Relaxed structures from a DFT study of PH3 adsorbed on Al/Co-terminated CoAl(110)

They can include metastable forms and reference structures, such as a clean host or a free molecule. Learned potentials proposed many of the starting structures, and made any amorphous part.

A slab (Al32Co32H3P), relaxed in rev-vdW-DF2 with the first 32 atoms held:
68
Lattice="9.8332 0 0 -3.2777 9.2708 0 0 0 22.5" pbc="T T F"
Al 0 0 6
Co 2.458 0 6
Al 4.917 0 6
Co 7.375 0 6
Co -0.819 2.318 6
Al 1.639 2.318 6
Co 4.097 2.318 6
Al 6.555 2.318 6
Al -1.639 4.635 6
Co 0.819 4.635 6
Al 3.278 4.635 6
Co 5.736 4.635 6
Co -2.458 6.953 6
Al 0 6.953 6
Co 2.458 6.953 6
Al 4.917 6.953 6
Co 0.819 1.159 8.007
Al 3.278 1.159 8.007
Co 5.736 1.159 8.007
Al 8.194 1.159 8.007
Al 0 3.477 8.007
Co 2.458 3.477 8.007
Al 4.917 3.477 8.007
Co 7.375 3.477 8.007
Co -0.819 5.794 8.007
Al 1.639 5.794 8.007
Co 4.097 5.794 8.007
Al 6.555 5.794 8.007
Al -1.639 8.112 8.007
Co 0.819 8.112 8.007
Al 3.278 8.112 8.007
Co 5.736 8.112 8.007
Al 0.001 -0.001 10.015
Co 2.458 0 9.995
Co 7.372 -0.001 9.994
Al 1.64 2.317 10.015
Co 4.097 2.315 9.994
Al 6.553 2.315 10.039
Co 8.995 2.331 10.009
Al -1.637 4.638 10.039
Co 0.819 4.638 9.994
Al 3.276 4.636 10.015
Co 5.753 4.623 10.006
Co -2.456 6.954 9.994
Al 0.004 6.958 10.018
Co 2.459 6.953 9.994
Al 4.915 6.954 10.015
Al 1.635 9.266 10.018
Co 5.718 1.135 11.942
Co 0.817 1.16 11.931
Co 2.458 3.477 11.944
Co -0.803 5.819 11.942
Co 4.096 5.795 11.932
Co 5.736 8.113 11.944
Co 0.819 8.113 11.95
Al 8.202 1.142 12.091
Al 3.267 1.156 12.146
Al 0.019 3.475 12.091
Al 4.895 3.482 12.086
Co 7.371 3.48 12.093
Al 1.648 5.798 12.145
Al 6.543 5.812 12.087
Al -1.639 8.124 12.146
Al 3.277 8.102 12.146
P 7.378 3.47 14.232
H 8.369 2.733 14.951
H 6.257 2.975 14.964
H 7.527 4.685 14.966

A slab (Al32Co32H3P), relaxed in rev-vdW-DF2 with the first 32 atoms held:
68
Lattice="9.8332 0 0 -3.2777 9.2708 0 0 0 22.5" pbc="T T F"
Al 0 0 6
Co 2.458 0 6
Al 4.917 0 6
Co 7.375 0 6
Co -0.819 2.318 6
Al 1.639 2.318 6
Co 4.097 2.318 6
Al 6.555 2.318 6
Al -1.639 4.635 6
Co 0.819 4.635 6
Al 3.278 4.635 6
Co 5.736 4.635 6
Co -2.458 6.953 6
Al 0 6.953 6
Co 2.458 6.953 6
Al 4.917 6.953 6
Co 0.819 1.159 8.007
Al 3.278 1.159 8.007
Co 5.736 1.159 8.007
Al 8.194 1.159 8.007
Al 0 3.477 8.007
Co 2.458 3.477 8.007
Al 4.917 3.477 8.007
Co 7.375 3.477 8.007
Co -0.819 5.794 8.007
Al 1.639 5.794 8.007
Co 4.097 5.794 8.007
Al 6.555 5.794 8.007
Al -1.639 8.112 8.007
Co 0.819 8.112 8.007
Al 3.278 8.112 8.007
Co 5.736 8.112 8.007
Al 0.004 0.005 10.018
Co 2.459 0 9.995
Al 4.916 0.001 10.015
Co 7.378 0.001 9.994
Co -0.82 2.318 9.994
Al 1.635 2.313 10.018
Co 4.094 2.317 9.994
Al 6.556 2.317 10.015
Al -1.638 4.635 10.015
Co 0.819 4.633 9.993
Al 3.275 4.633 10.039
Co 5.718 4.648 10.007
Co 2.476 6.94 10.009
Co -2.459 6.956 9.994
Al -0.001 6.954 10.015
Al 4.919 6.957 10.038
Co 5.737 1.159 11.944
Co 2.442 3.452 11.942
Co 7.376 3.476 11.932
Co -0.819 5.795 11.944
Co 0.821 8.111 11.931
Co 5.754 8.136 11.942
Co 0.82 1.159 11.95
Al 3.278 1.148 12.146
Al 8.195 1.169 12.145
Al -0.009 3.473 12.146
Al 4.928 3.459 12.087
Al 1.62 5.796 12.089
Co 4.102 5.793 12.093
Al 6.577 5.788 12.088
Al -1.628 8.116 12.146
Al 3.269 8.129 12.091
P 4.086 5.801 14.232
H 3.02 6.431 14.947
H 4.063 4.578 14.968
H 5.146 6.412 14.967

A slab (Al32Co32H3P), relaxed in rev-vdW-DF2 with the first 32 atoms held:
68
Lattice="9.8332 0 0 -3.2777 9.2708 0 0 0 22.5" pbc="T T F"
Al 0 0 6
Co 2.458 0 6
Al 4.917 0 6
Co 7.375 0 6
Co -0.819 2.318 6
Al 1.639 2.318 6
Co 4.097 2.318 6
Al 6.555 2.318 6
Al -1.639 4.635 6
Co 0.819 4.635 6
Al 3.278 4.635 6
Co 5.736 4.635 6
Co -2.458 6.953 6
Al 0 6.953 6
Co 2.458 6.953 6
Al 4.917 6.953 6
Co 0.819 1.159 8.007
Al 3.278 1.159 8.007
Co 5.736 1.159 8.007
Al 8.194 1.159 8.007
Al 0 3.477 8.007
Co 2.458 3.477 8.007
Al 4.917 3.477 8.007
Co 7.375 3.477 8.007
Co -0.819 5.794 8.007
Al 1.639 5.794 8.007
Co 4.097 5.794 8.007
Al 6.555 5.794 8.007
Al -1.639 8.112 8.007
Co 0.819 8.112 8.007
Al 3.278 8.112 8.007
Co 5.736 8.112 8.007
Co 2.464 0.007 10.016
Al 1.636 2.32 10.017
Co 4.093 2.311 10.014
Al 6.556 2.32 10.013
Co 9.01 2.319 9.994
Al -1.64 4.636 10.021
Co 0.816 4.639 9.994
Al 3.279 4.635 10.015
Co 5.736 4.636 9.999
Co 2.46 6.95 9.994
Al -0.002 6.952 10.013
Al 4.917 6.953 10.019
Co 7.374 6.952 9.999
Al -3.277 9.269 10.015
Al 1.642 9.269 10.02
Co 4.102 9.27 9.993
Co 0.815 1.158 11.93
Co 5.748 1.167 11.928
Co 2.458 3.481 11.93
Co 7.373 3.471 11.944
Co -0.816 5.796 11.944
Co 4.095 5.793 11.943
Co 0.816 8.098 11.929
Co 5.735 8.113 11.943
Al 8.197 1.158 12.142
Al -0.001 3.478 12.128
Al 4.918 3.481 12.132
Al 1.64 5.791 12.142
Al 6.556 5.792 12.143
Al -1.644 8.107 12.13
Al 3.277 8.113 12.124
Al 3.283 1.158 12.239
P 3.305 1.142 14.819
H 4.081 0.19 15.543
H 2.081 0.972 15.53
H 3.76 2.315 15.488
